Relaxed structures from a DFT study of the reaction C2H4(g) → C2H4* (addition to dangling bonds; one C atom bonds to each site) at the two atoms of one dimer (bare Ge and bare Ge) on clean Ge(001)-2×1

They can include metastable forms and reference structures, such as a clean host or a free molecule. Learned potentials proposed many of the starting structures, and made any amorphous part.

A slab (C2Ge112H36), relaxed in r2SCAN+rVV10 with the first 64 atoms held:
150
Lattice="16.001 0 0 0 16.001 0 0 0 25" pbc="T T F"
H 2 0.829 6
H 6 0.829 6
H 10.001 0.829 6
H 14.001 0.829 6
H 2 3.171 6
H 6 3.171 6
H 10.001 3.171 6
H 14.001 3.171 6
H 2 4.829 6
H 6 4.829 6
H 10.001 4.829 6
H 14.001 4.829 6
H 2 7.171 6
H 6 7.171 6
H 10.001 7.171 6
H 14.001 7.171 6
H 2 8.83 6
H 6 8.83 6
H 10.001 8.83 6
H 14.001 8.83 6
H 2 11.172 6
H 6 11.172 6
H 10.001 11.172 6
H 14.001 11.172 6
H 2 12.83 6
H 6 12.83 6
H 10.001 12.83 6
H 14.001 12.83 6
H 2 15.172 6
H 6 15.172 6
H 10.001 15.172 6
H 14.001 15.172 6
Ge 2 2 7
Ge 6 2 7
Ge 10.001 2 7
Ge 14.001 2 7
Ge 2 6 7
Ge 6 6 7
Ge 10.001 6 7
Ge 14.001 6 7
Ge 2 10.001 7
Ge 6 10.001 7
Ge 10.001 10.001 7
Ge 14.001 10.001 7
Ge 2 14.001 7
Ge 6 14.001 7
Ge 10.001 14.001 7
Ge 14.001 14.001 7
Ge 0 2 8.414
Ge 4 2 8.414
Ge 8.001 2 8.414
Ge 12.001 2 8.414
Ge 0 6 8.414
Ge 4 6 8.414
Ge 8.001 6 8.414
Ge 12.001 6 8.414
Ge 0 10.001 8.414
Ge 4 10.001 8.414
Ge 8.001 10.001 8.414
Ge 12.001 10.001 8.414
Ge 0 14.001 8.414
Ge 4 14.001 8.414
Ge 8.001 14.001 8.414
Ge 12.001 14.001 8.414
Ge 4.064 0 9.825
Ge 7.989 0 9.825
Ge 12.061 0 9.825
Ge 15.986 0 9.825
Ge 4.014 4 9.825
Ge 7.943 4.001 9.826
Ge 12.017 3.996 9.82
Ge 15.936 4.001 9.825
Ge 4.063 8 9.825
Ge 7.985 8.001 9.822
Ge 12.059 8 9.821
Ge 15.985 8.001 9.825
Ge 4.015 12.001 9.825
Ge 7.944 12.001 9.826
Ge 12.019 12.004 9.819
Ge 15.937 12.001 9.825
Ge 2.031 0.001 11.144
Ge 1.967 4 11.145
Ge 9.98 3.997 11.143
Ge 2.031 8.002 11.144
Ge 10.028 7.998 11.14
Ge 1.968 12.001 11.145
Ge 9.982 12.001 11.142
Ge 10.031 -0.001 11.15
Ge 6.032 0 11.331
Ge 14.028 0.001 11.331
Ge 5.972 4.001 11.328
Ge 13.967 4.002 11.331
Ge 6.03 8.001 11.331
Ge 14.025 8.001 11.327
Ge 5.973 12.001 11.329
Ge 13.968 12.001 11.329
Ge 1.997 2 12.535
Ge 9.999 1.999 12.538
Ge 1.994 6.002 12.534
Ge 9.989 5.993 12.515
Ge 1.996 10 12.536
Ge 9.994 10.005 12.514
Ge 1.999 14.002 12.532
Ge 10 13.999 12.536
Ge 5.999 2.002 12.791
Ge 13.994 2.001 12.792
Ge 6.003 5.999 12.792
Ge 13.98 6.004 12.792
Ge 6.004 10.003 12.792
Ge 13.982 10 12.788
Ge 6 14 12.793
Ge 13.995 14.002 12.793
Ge 3.911 1.873 14.128
Ge 11.908 1.874 14.136
Ge 0.082 2.126 14.128
Ge 8.084 2.13 14.133
Ge 0.074 5.867 14.124
Ge 8.116 5.865 14.083
Ge 3.91 6.129 14.125
Ge 11.883 6.145 14.125
Ge 3.913 9.876 14.128
Ge 11.887 9.864 14.123
Ge 0.075 10.131 14.123
Ge 8.121 10.142 14.081
Ge 0.085 13.871 14.125
Ge 8.088 13.871 14.133
Ge 3.911 14.132 14.128
Ge 11.908 14.134 14.135
Ge 8.989 0.001 14.925
Ge 3.01 4.001 14.914
Ge 11.001 4.006 14.903
Ge 0.965 7.999 14.912
Ge 3.009 12.004 14.914
Ge 11.004 12.001 14.903
Ge 0.984 15.999 14.915
Ge 8.814 8 15.111
Ge 3.375 0.002 15.741
Ge 11.38 0.003 15.747
Ge 0.62 3.999 15.738
Ge 8.619 4.014 15.72
Ge 3.354 8.002 15.73
Ge 0.619 12 15.736
Ge 8.623 11.988 15.725
Ge 11.376 8.007 15.778
H 6.545 7.234 16.565
H 6.732 9.067 16.713
C 7.169 8.082 16.822
C 8.389 7.913 17.416
H 8.766 6.923 17.649
H 8.948 8.759 17.799
